Relaxed structures from a DFT study of Be on Ga's site at the perfect screw dislocation in GaP (F-43m)

They can include metastable forms and reference structures, such as a clean host or a free molecule. Learned potentials proposed many of the starting structures, and made any amorphous part.

The defect in the dipole's cell (BeGa287P288), relaxed in r2SCAN:
576
Lattice="20.4179 -18.8984 1.9269 19.8643 18.8984 -1.9277 0 0 15.4207" pbc="T T T"
Ga 28.946 9.834 -0.939
P 13.31 8.989 -0.714
P 26.705 9.096 -0.73
Ga 13.305 6.633 -0.644
Ga 15.53 9.804 -0.571
Ga 24.447 13.034 -0.576
P 17.795 5.892 -0.481
P 24.484 5.942 -0.543
Ga 20.017 6.698 -0.466
P 20.006 9.059 -0.509
Ga 22.231 9.865 -0.548
P 15.523 12.159 -0.537
P 22.221 12.228 -0.49
Ga 17.74 12.963 -0.455
Ga 17.825 3.533 -0.339
P 17.716 15.32 -0.314
Ga 19.924 16.132 -0.287
Ga 15.79 0.368 -0.039
Ga 39.14 0.378 0.024
P 19.867 18.489 -0.03
Ga 5.56 0.459 0.097
Ga 28.872 0.511 0.233
P 24.711 -3.513 0.378
Ga 13.575 -2.841 0.37
P 5.473 2.807 0.371
Ga 34.582 3.458 0.413
Ga 26.943 -2.706 0.472
P 32.369 2.609 0.57
Ga 7.697 3.559 0.609
Ga 11.348 -6.053 0.742
P 11.393 -3.734 0.662
P 7.7 5.93 0.712
P 29.241 -6.659 0.814
Ga 30.083 6.678 0.865
P 9.941 9.045 0.95
P 30.083 9.044 0.941
Ga 9.932 6.68 1.029
P 9.088 -6.702 1.07
Ga 31.46 -5.844 1.159
P 31.556 -3.462 1.25
Ga 27.839 3.665 1.242
P 27.828 5.998 1.165
Ga 12.18 9.8 1.166
Ga 25.589 9.882 1.238
P 12.237 2.682 1.296
P 14.438 5.86 1.327
P 25.588 12.25 1.306
Ga 16.662 6.663 1.424
Ga 23.366 6.726 1.393
P 16.654 9.024 1.372
P 23.359 9.089 1.364
Ga 18.877 9.829 1.419
Ga 14.397 12.999 1.363
P 4.55 -3.499 1.517
Be 33.657 -2.805 1.525
Ga 6.762 -2.663 1.451
P 10.301 -0.551 1.503
P 25.632 2.795 1.52
Ga 14.452 3.498 1.472
P 21.142 5.919 1.469
P 18.865 12.188 1.467
Ga 21.084 12.994 1.461
P 18.95 2.743 1.624
Ga 21.165 3.558 1.608
P 21.051 15.353 1.612
P 33.529 -0.599 1.828
Ga 12.439 0.357 1.847
Ga 25.597 0.422 1.831
P 23.413 -0.38 1.913
Ga 35.722 0.321 1.924
Ga 2.191 0.418 1.925
Ga 19.03 0.389 1.902
P 16.824 -0.432 1.951
P 6.684 -0.323 2.005
P 19.221 -16.161 2.203
Ga 21.433 -15.341 2.218
P 21.34 -3.546 2.204
Ga 16.886 -2.791 2.192
Ga 23.557 -2.729 2.244
P 14.673 -3.604 2.316
P 35.721 2.683 2.291
Ga 4.357 3.586 2.31
P 21.414 -12.979 2.352
Ga 16.934 -12.255 2.396
Ga 23.637 -12.172 2.425
P 16.931 -9.889 2.447
Ga 19.156 -9.08 2.399
P 19.148 -6.716 2.351
Ga 14.682 -5.965 2.445
Ga 21.37 -5.906 2.357
P 14.709 -13.065 2.49
P 23.637 -9.808 2.454
P 25.87 -6.637 2.511
P 28.149 -3.479 2.522
Ga 10.194 -2.8 2.499
Ga 25.864 -8.998 2.583
P 8.823 2.888 2.623
Ga 31.231 3.484 2.62
Ga 12.458 -9.111 2.653
P 12.46 -6.754 2.667
Ga 28.113 -5.853 2.682
P 31.223 5.858 2.723
Ga 8.741 0.566 2.895
Ga 28.901 0.555 2.85
Ga 28.951 9.851 2.918
P 11.078 5.875 3.022
P 32.606 -6.748 3.073
Ga 7.962 -5.864 3.058
P 28.973 2.878 3.123
Ga 11.075 3.503 3.121
Ga 26.713 6.736 3.142
P 13.298 9.022 3.143
P 26.712 9.098 3.138
P 7.984 -3.486 3.218
Ga 30.39 -2.81 3.204
Ga 13.306 6.657 3.213
P 34.742 -3.546 3.31
P 24.486 5.947 3.315
P 20.004 9.052 3.345
Ga 15.524 9.817 3.277
Ga 22.228 9.858 3.307
P 15.511 12.178 3.303
Ga 24.445 13.025 3.274
Ga 24.508 3.586 3.437
P 17.788 5.88 3.373
Ga 20.012 6.691 3.387
P 22.22 12.22 3.363
Ga 17.734 12.97 3.4
Ga 36.962 -2.807 3.539
Ga 3.399 -2.726 3.502
P 15.589 2.704 3.457
Ga 17.811 3.519 3.518
P 17.695 15.33 3.53
P 22.291 2.777 3.552
Ga 19.91 16.14 3.567
P 26.836 -0.326 3.743
P 3.262 -0.378 3.834
P 20.152 -0.405 3.85
P 36.955 -0.441 3.789
Ga 15.63 0.358 3.821
Ga 22.345 0.421 3.822
Ga 39.154 0.379 3.842
P 19.84 18.496 3.836
P 13.383 -0.457 3.92
Ga 32.607 0.315 3.853
Ga 5.442 0.427 3.918
P 22.562 -16.124 4.122
P 18.011 -3.58 4.132
Ga 20.224 -2.761 4.105
Ga 18.075 -15.395 4.158
P 24.707 -3.497 4.228
Ga 13.524 -2.808 4.224
P 30.46 -0.565 4.233
P 5.484 2.798 4.228
P 18.062 -13.027 4.302
Ga 20.285 -12.212 4.287
P 20.282 -9.847 4.328
P 22.503 -6.672 4.307
Ga 18.031 -5.941 4.274
Ga 26.928 -2.667 4.293
Ga 34.59 3.482 4.275
P 24.758 -12.953 4.358
Ga 15.813 -9.112 4.391
Ga 22.508 -9.037 4.365
P 15.811 -6.749 4.357
Ga 24.731 -5.862 4.395
P 32.383 2.653 4.444
Ga 13.591 -12.273 4.461
Ga 26.983 -12.164 4.529
P 13.591 -9.913 4.531
P 26.985 -9.807 4.533
P 11.277 -3.509 4.498
Ga 7.687 3.674 4.505
Ga 11.299 -5.905 4.591
P 7.683 6.005 4.581
P 29.232 -6.697 4.671
Ga 30.078 6.666 4.712
Ga 29.221 -9.054 4.753
P 30.08 9.034 4.79
P 9.941 9.051 4.809
P 9.08 -6.677 4.932
Ga 9.936 6.689 4.884
Ga 31.497 -6.048 4.997
P 27.844 5.923 5.031
P 31.54 -3.733 5.08
Ga 27.85 3.55 5.133
Ga 12.179 9.796 5.056
Ga 25.579 9.887 5.091
P 12.224 2.634 5.18
P 14.431 5.843 5.178
Ga 23.361 6.722 5.25
P 16.65 9.023 5.219
P 23.354 9.085 5.22
P 25.573 12.246 5.165
Ga 14.406 12.936 5.241
Ga 33.739 -2.857 5.324
Ga 6.781 -2.699 5.279
Ga 14.445 3.474 5.335
P 21.137 5.92 5.323
Ga 16.656 6.658 5.276
Ga 18.876 9.827 5.271
P 18.868 12.189 5.315
Ga 21.09 12.998 5.312
P 4.557 -3.514 5.365
P 25.621 2.804 5.376
Ga 8.713 0.524 5.514
P 18.948 2.743 5.475
Ga 21.164 3.56 5.458
P 21.059 15.36 5.457
P 33.78 -0.497 5.691
P 16.82 -0.44 5.747
Ga 19.016 0.387 5.726
Ga 25.714 0.455 5.65
P 6.576 -0.373 5.792
P 23.493 -0.365 5.764
Ga 2.183 0.418 5.81
Ga 35.926 0.353 5.777
Ga 12.35 0.321 5.916
Ga 16.878 -2.795 6.032
P 19.221 -16.163 6.051
Ga 21.433 -15.346 6.066
P 14.666 -3.612 6.139
P 21.352 -3.537 6.066
Ga 23.571 -2.716 6.104
P 35.755 2.699 6.139
P 21.415 -12.984 6.205
P 19.153 -6.71 6.211
Ga 21.377 -5.9 6.215
Ga 4.354 3.585 6.15
Ga 16.938 -12.246 6.253
Ga 23.637 -12.176 6.28
P 16.935 -9.881 6.307
P 23.632 -9.814 6.308
Ga 19.159 -9.074 6.257
Ga 14.68 -5.973 6.285
P 14.716 -13.049 6.356
Ga 25.862 -9.022 6.433
P 25.857 -6.659 6.361
P 28.095 -3.513 6.352
P 8.819 2.763 6.413
Ga 12.453 -9.117 6.474
P 12.452 -6.755 6.463
Ga 28.09 -5.876 6.529
P 30.435 -0.573 6.537
Ga 31.191 3.488 6.493
Ga 10.193 -2.894 6.567
P 31.208 5.862 6.581
Ga 28.946 9.834 6.771
Ga 7.942 -5.876 6.926
Ga 30.349 -2.897 6.885
P 10.288 -0.569 6.908
P 11.065 5.868 6.874
P 32.596 -6.747 6.992
P 28.968 2.759 7.043
Ga 11.037 3.502 6.951
Ga 26.705 6.742 6.97
P 13.309 8.987 6.998
P 26.705 9.096 6.98
P 7.945 -3.512 7.105
Ga 13.304 6.63 7.067
Ga 15.533 9.793 7.139
Ga 24.446 13.034 7.135
P 17.793 5.894 7.229
P 24.484 5.942 7.167
Ga 20.016 6.699 7.244
P 20.005 9.06 7.201
Ga 22.23 9.865 7.162
P 15.529 12.151 7.173
P 22.219 12.228 7.221
P 34.801 -3.606 7.303
Ga 3.412 -2.717 7.35
P 15.614 2.711 7.318
Ga 24.503 3.58 7.307
Ga 17.748 12.958 7.255
Ga 37.011 -2.8 7.419
P 22.284 2.776 7.405
Ga 17.824 3.535 7.371
P 17.725 15.317 7.397
Ga 19.935 16.134 7.423
Ga 32.5 0.307 7.53
Ga 22.336 0.418 7.648
P 3.344 -0.367 7.692
P 20.125 -0.401 7.692
P 26.725 -0.375 7.667
P 36.956 -0.443 7.709
Ga 15.79 0.368 7.671
Ga 39.149 0.382 7.73
P 19.869 18.491 7.68
P 13.639 -0.484 7.757
Ga 5.56 0.459 7.807
Ga 28.867 0.516 7.941
P 22.555 -16.122 7.98
Ga 18.097 -15.376 8.012
P 17.996 -3.573 7.984
Ga 20.212 -2.758 7.956
Ga 20.293 -12.207 8.14
Ga 18.022 -5.937 8.128
P 24.709 -3.514 8.089
Ga 13.575 -2.841 8.08
P 5.473 2.806 8.081
Ga 34.587 3.463 8.116
P 18.073 -13.016 8.156
P 24.76 -12.951 8.216
P 20.286 -9.845 8.183
Ga 15.804 -9.106 8.247
Ga 22.51 -9.039 8.222
P 15.798 -6.741 8.214
P 22.503 -6.677 8.164
Ga 26.937 -2.703 8.181
Ga 13.578 -12.259 8.317
Ga 24.731 -5.874 8.252
P 32.368 2.624 8.273
Ga 7.697 3.558 8.32
Ga 26.98 -12.145 8.414
P 13.572 -9.888 8.387
P 26.986 -9.789 8.402
P 11.393 -3.734 8.372
P 7.7 5.928 8.423
P 29.224 -6.674 8.525
Ga 11.348 -6.053 8.453
Ga 29.228 -9.042 8.614
Ga 30.083 6.678 8.573
Ga 9.931 6.676 8.741
P 9.939 9.041 8.662
P 30.083 9.044 8.651
P 9.088 -6.702 8.781
Ga 31.446 -5.901 8.868
P 27.828 5.999 8.876
Ga 12.179 9.79 8.88
Ga 25.589 9.882 8.948
P 31.421 -3.508 8.961
P 12.236 2.682 9.007
Ga 27.838 3.667 8.951
P 14.437 5.86 9.038
P 25.588 12.25 9.017
Ga 16.661 6.664 9.136
Ga 23.366 6.726 9.103
P 16.652 9.026 9.088
P 23.358 9.089 9.074
Ga 18.877 9.828 9.131
Ga 14.406 12.939 9.09
P 4.547 -3.499 9.228
Ga 33.67 -2.812 9.233
Ga 6.76 -2.663 9.161
P 10.301 -0.551 9.214
P 25.632 2.795 9.23
Ga 14.452 3.498 9.183
P 21.142 5.919 9.179
P 18.864 12.188 9.181
Ga 21.084 12.995 9.173
P 18.95 2.744 9.334
Ga 21.165 3.558 9.318
P 21.048 15.353 9.329
P 33.523 -0.46 9.536
Ga 25.595 0.423 9.543
P 23.412 -0.38 9.624
Ga 2.194 0.42 9.635
Ga 12.438 0.356 9.557
Ga 19.03 0.389 9.612
Ga 35.768 0.352 9.636
P 16.824 -0.432 9.661
P 6.683 -0.324 9.715
P 19.223 -16.158 9.912
Ga 21.436 -15.339 9.927
P 21.34 -3.546 9.915
Ga 16.887 -2.791 9.902
P 14.673 -3.603 10.026
Ga 23.557 -2.728 9.957
P 35.728 2.702 10.001
Ga 4.358 3.586 10.021
P 21.415 -12.978 10.062
Ga 16.935 -12.254 10.105
Ga 23.637 -12.172 10.135
Ga 19.156 -9.079 10.11
P 19.148 -6.716 10.062
Ga 21.371 -5.906 10.068
P 14.709 -13.062 10.199
P 16.931 -9.887 10.157
P 23.637 -9.808 10.164
P 25.868 -6.638 10.223
Ga 14.683 -5.965 10.155
P 28.135 -3.483 10.24
Ga 10.194 -2.8 10.209
Ga 25.863 -9 10.294
P 8.823 2.887 10.334
Ga 31.225 3.488 10.331
Ga 12.458 -9.111 10.362
P 12.46 -6.754 10.377
Ga 28.111 -5.858 10.401
P 31.223 5.861 10.433
Ga 8.741 0.566 10.606
Ga 28.895 0.557 10.564
Ga 28.951 9.85 10.628
P 11.078 5.875 10.734
P 32.6 -6.753 10.792
Ga 7.962 -5.864 10.768
P 28.97 2.879 10.834
Ga 11.075 3.503 10.832
P 26.712 9.098 10.848
P 7.984 -3.486 10.928
Ga 13.306 6.658 10.925
Ga 26.713 6.736 10.853
P 13.297 9.023 10.858
Ga 30.351 -2.803 10.969
P 24.486 5.947 11.025
Ga 15.524 9.816 10.999
Ga 22.228 9.858 11.017
P 15.51 12.177 11.042
Ga 24.445 13.025 10.984
Ga 24.508 3.586 11.148
P 17.788 5.881 11.084
Ga 20.012 6.691 11.098
P 20.004 9.052 11.056
P 22.22 12.22 11.074
Ga 17.734 12.971 11.114
P 34.805 -3.603 11.154
Ga 3.397 -2.726 11.215
P 15.589 2.704 11.168
Ga 17.811 3.519 11.228
Ga 37.018 -2.797 11.268
P 22.291 2.777 11.263
P 17.694 15.328 11.271
Ga 19.909 16.139 11.29
P 3.262 -0.378 11.545
P 36.961 -0.437 11.506
P 26.834 -0.329 11.455
Ga 15.63 0.358 11.531
Ga 22.345 0.421 11.533
P 13.383 -0.457 11.63
P 20.152 -0.404 11.56
Ga 32.587 0.342 11.617
Ga 5.442 0.427 11.629
Ga 39.163 0.383 11.556
P 19.84 18.496 11.551
P 22.563 -16.123 11.832
P 18.011 -3.58 11.842
Ga 20.223 -2.761 11.816
Ga 18.085 -15.385 11.868
P 24.705 -3.497 11.943
Ga 13.523 -2.808 11.934
P 5.484 2.799 11.938
P 18.065 -13.02 12.013
Ga 20.288 -12.209 11.998
P 20.283 -9.844 12.039
P 22.504 -6.671 12.019
Ga 18.031 -5.941 11.984
Ga 26.926 -2.668 12.021
P 30.448 -0.557 11.964
Ga 34.595 3.488 11.992
P 24.759 -12.953 12.069
Ga 15.814 -9.111 12.101
Ga 22.509 -9.036 12.077
P 15.811 -6.749 12.068
Ga 24.732 -5.862 12.109
Ga 13.591 -12.272 12.171
Ga 26.983 -12.164 12.24
P 13.591 -9.913 12.242
P 26.985 -9.806 12.244
P 11.277 -3.509 12.208
P 32.381 2.673 12.162
Ga 7.687 3.675 12.216
Ga 11.299 -5.905 12.301
P 7.684 6.006 12.292
P 29.233 -6.696 12.385
Ga 30.078 6.663 12.426
Ga 29.222 -9.054 12.466
P 30.081 9.033 12.501
P 9.943 9.054 12.52
P 9.08 -6.677 12.642
Ga 9.936 6.692 12.595
Ga 31.497 -6.046 12.723
P 27.844 5.923 12.743
P 31.543 -3.731 12.805
Ga 27.849 3.55 12.847
Ga 12.179 9.807 12.769
Ga 25.579 9.887 12.802
P 12.224 2.634 12.891
P 14.431 5.844 12.889
P 16.652 9.021 12.935
P 23.354 9.084 12.93
P 25.573 12.246 12.876
Ga 6.781 -2.699 12.989
Ga 14.445 3.474 13.046
P 21.138 5.92 13.033
Ga 16.657 6.657 12.989
Ga 23.361 6.722 12.96
Ga 18.877 9.828 12.983
P 18.868 12.189 13.029
Ga 14.396 12.992 12.97
Ga 21.09 12.998 13.024
P 4.557 -3.514 13.076
Ga 33.738 -2.861 13.141
P 25.621 2.803 13.087
Ga 8.713 0.524 13.225
P 18.948 2.743 13.185
Ga 21.164 3.56 13.169
P 21.062 15.359 13.173
P 33.782 -0.494 13.415
Ga 19.016 0.387 13.436
Ga 25.715 0.455 13.364
P 6.576 -0.373 13.503
P 16.82 -0.439 13.457
P 23.493 -0.365 13.475
Ga 2.183 0.419 13.522
Ga 35.929 0.354 13.502
Ga 12.35 0.321 13.626
Ga 16.878 -2.795 13.742
P 19.223 -16.16 13.762
Ga 21.436 -15.344 13.778
P 14.666 -3.612 13.85
P 21.351 -3.537 13.777
Ga 23.569 -2.716 13.818
P 21.417 -12.982 13.916
P 19.153 -6.709 13.922
Ga 21.377 -5.9 13.926
P 35.756 2.7 13.853
Ga 4.355 3.587 13.861
Ga 16.94 -12.243 13.964
Ga 23.639 -12.174 13.991
P 16.936 -9.879 14.018
P 23.634 -9.813 14.018
Ga 19.16 -9.073 13.968
Ga 14.68 -5.973 13.996
P 14.717 -13.045 14.067
Ga 25.864 -9.019 14.145
P 25.861 -6.657 14.072
P 28.116 -3.509 14.07
P 8.819 2.764 14.123
Ga 12.453 -9.117 14.185
P 12.452 -6.755 14.174
Ga 28.095 -5.87 14.247
Ga 31.191 3.484 14.219
Ga 10.194 -2.894 14.277
P 30.447 -0.581 14.268
P 31.209 5.859 14.296
Ga 7.942 -5.876 14.636
Ga 30.383 -2.906 14.649
P 10.288 -0.569 14.618
P 11.065 5.87 14.584
P 32.598 -6.739 14.71
Ga 11.037 3.504 14.661
Ga 26.705 6.742 14.681
P 7.945 -3.512 14.815
P 28.967 2.755 14.754
P 15.614 2.711 15.028
Ga 24.503 3.58 15.018
P 34.728 -3.567 15.149
Ga 36.951 -2.811 15.149
Ga 3.412 -2.717 15.062
P 22.283 2.776 15.115
Ga 32.52 0.271 15.293
P 3.344 -0.367 15.404
P 20.125 -0.401 15.403
P 26.727 -0.377 15.377
P 36.953 -0.449 15.428
Ga 22.336 0.419 15.359
P 13.639 -0.484 15.467
P 22.556 -16.121 15.692
Ga 18.098 -15.375 15.726
P 17.995 -3.573 15.694
Ga 20.21 -2.757 15.667
Ga 18.022 -5.936 15.839
P 18.073 -13.015 15.867
P 24.762 -12.949 15.927
Ga 20.293 -12.207 15.851
P 20.286 -9.845 15.894
Ga 22.511 -9.038 15.932
P 15.798 -6.741 15.924
P 22.504 -6.677 15.875
Ga 13.578 -12.259 16.031
Ga 15.804 -9.106 15.958
Ga 24.731 -5.873 15.962
Ga 26.982 -12.14 16.124
P 13.572 -9.888 16.098
P 26.991 -9.784 16.112
Ga 29.234 -9.028 16.323
